Relaxed structures from a DFT study of the aqueous cleavage of the Si-O bond of SiF2-O in the ring SiF2O(SiH2O)3 (a cluster model of SiO2) by HF2⁻; 3 further explicit waters

They can include metastable forms and fragments. Learned potentials proposed many of the starting structures.

The reactants' complex (4 F, 13 H, 7 O and 4 Si atoms, charge -1, singlet), relaxed in B3LYP-D4 in a continuum of water:
28
pbc="F F F"
F 0.46 -1.189 3.673
Si 0.215 -0.638 2.188
F 1.525 -1.115 1.416
O 0.137 0.954 2.31
Si -0.442 2.38 1.715
O -1.939 2.181 1.093
Si -2.875 1.481 -0.056
O -2.991 -0.135 0.189
Si -2.248 -1.557 0.487
O -1.094 -1.38 1.651
F -0.313 -0.313 -2.625
F -0.115 0.373 -0.43
O 1.396 -2.517 -2.586
O 3.606 -1.347 -1.312
O 2.462 1.034 -0.601
H 0.49 2.921 0.713
H -0.568 3.28 2.876
H -4.234 2.03 0.119
H -2.359 1.772 -1.405
H -3.257 -2.472 1.05
H -1.639 -2.108 -0.734
H 1.497 0.833 -0.524
H 2.182 -2.14 -2.13
H 0.768 -1.769 -2.638
H 3.826 -1.797 -0.482
H 3.228 -0.474 -1.036
H 2.526 1.704 -1.297
H -0.242 0.005 -1.623

The products' complex (4 F, 13 H, 7 O and 4 Si atoms, charge -1, singlet), relaxed in B3LYP-D4 in a continuum of water:
28
pbc="F F F"
F -3.973 -1.596 0.015
Si -2.389 -1.229 -0.145
F -1.414 -2.297 -0.905
O -1.812 0.217 0.403
Si -1.234 0.804 1.818
O 0.188 0.1 2.222
Si 1.078 -1.268 2.318
O 1.276 -1.936 0.838
Si 1.933 -1.804 -0.661
O 1.651 -0.332 -1.322
F -2.068 -2.004 1.327
F -2.736 -0.532 -1.666
O -0.419 0.605 -2.644
O 2.013 2.066 -0.011
O -0.167 3.045 -1.376
H -0.978 2.243 1.62
H -2.21 0.581 2.907
H 2.397 -0.884 2.866
H 0.404 -2.261 3.177
H 1.375 -2.888 -1.492
H 3.402 -1.915 -0.529
H -0.877 3.211 -0.738
H 0.811 -0.082 -1.819
H -1.276 0.214 -2.384
H 2.842 2.474 -0.303
H 0.612 2.779 -0.827
H -0.418 1.505 -2.232
H 1.989 1.186 -0.456

An intermediate (4 F, 13 H, 7 O and 4 Si atoms, charge -1, singlet), relaxed in B3LYP-D4 in a continuum of water:
28
pbc="F F F"
F 0.527 1.536 2.016
Si -0.478 1.722 0.619
F -1.474 1.967 -0.712
O 0.855 1.524 -0.37
Si 2.404 1.066 -0.033
O 2.432 -0.389 0.722
Si 1.978 -1.244 2.043
O 0.354 -1.463 2.071
Si -1.11 -0.749 2.25
O -1.362 0.379 1.074
F 0.593 -2.696 -1.376
F -0.879 3.208 1.178
O 0.33 1.092 -3.082
O -3.022 -0.611 -0.967
O -0.938 -1.271 -2.599
H 3.083 2.079 0.799
H 3.077 0.899 -1.334
H 2.597 -2.578 1.937
H 2.409 -0.539 3.269
H -1.216 -0.142 3.592
H -2.136 -1.789 2.049
H -2.514 -0.188 -0.241
H -0.263 1.751 -3.473
H 0.443 1.374 -2.147
H -3.421 -1.399 -0.567
H -1.719 -1.046 -2.029
H -0.047 -2.087 -1.878
H -0.503 -0.404 -2.812

An intermediate (4 F, 13 H, 7 O and 4 Si atoms, charge -1, singlet), relaxed in B3LYP-D4 in a continuum of water:
28
pbc="F F F"
F -1.705 -1.544 0.269
Si -0.856 -0.389 1.228
F 0.017 0.751 2.164
O -1.206 0.876 0.034
Si -2.297 0.861 -1.169
O -1.862 -0.136 -2.411
Si -1.349 -1.648 -2.764
O 0.101 -1.968 -2.076
Si 0.894 -2.108 -0.639
O 0.661 -0.817 0.337
F -2.286 -0.017 2.074
F -0.504 -1.598 2.375
O 2.583 1.17 2.837
O 0.676 2.752 -0.329
O 2.416 0.976 0.252
H -3.644 0.457 -0.706
H -2.346 2.223 -1.746
H -1.148 -1.702 -4.227
H -2.351 -2.647 -2.337
H 2.335 -2.135 -0.972
H 0.49 -3.375 0.006
H 1.706 0.198 0.269
H 3.026 0.427 3.276
H 1.627 0.941 2.833
H -0.071 2.115 -0.144
H 0.589 3.456 0.331
H 2.665 1.091 1.228
H 1.838 1.791 0.006

An intermediate (4 F, 13 H, 7 O and 4 Si atoms, charge -1, singlet), relaxed in B3LYP-D4 in a continuum of water:
28
pbc="F F F"
F -1.531 -1.582 0.974
Si -0.871 -0.395 2.019
F -0.031 0.724 2.95
O -1.15 0.831 0.803
Si -1.869 0.751 -0.647
O -1.012 -0.194 -1.716
Si -0.746 -1.793 -2.008
O 0.513 -2.314 -1.097
Si 1.235 -2.206 0.368
O 0.821 -0.784 1.142
F -2.341 -0.116 2.782
F -0.47 -1.622 3.109
O 1.485 1.205 -2.254
O 0.306 3.126 1.205
O 2.138 1.233 0.402
H -3.246 0.216 -0.574
H -1.859 2.11 -1.229
H -0.337 -1.917 -3.419
H -1.961 -2.577 -1.72
H 2.691 -2.14 0.144
H 0.841 -3.342 1.212
H 1.367 0.071 0.864
H 0.624 0.746 -2.208
H 2.032 0.656 -2.836
H -0.312 2.357 1.13
H 0.064 3.714 0.474
H 2.005 1.229 -0.58
H 1.613 2.013 0.709
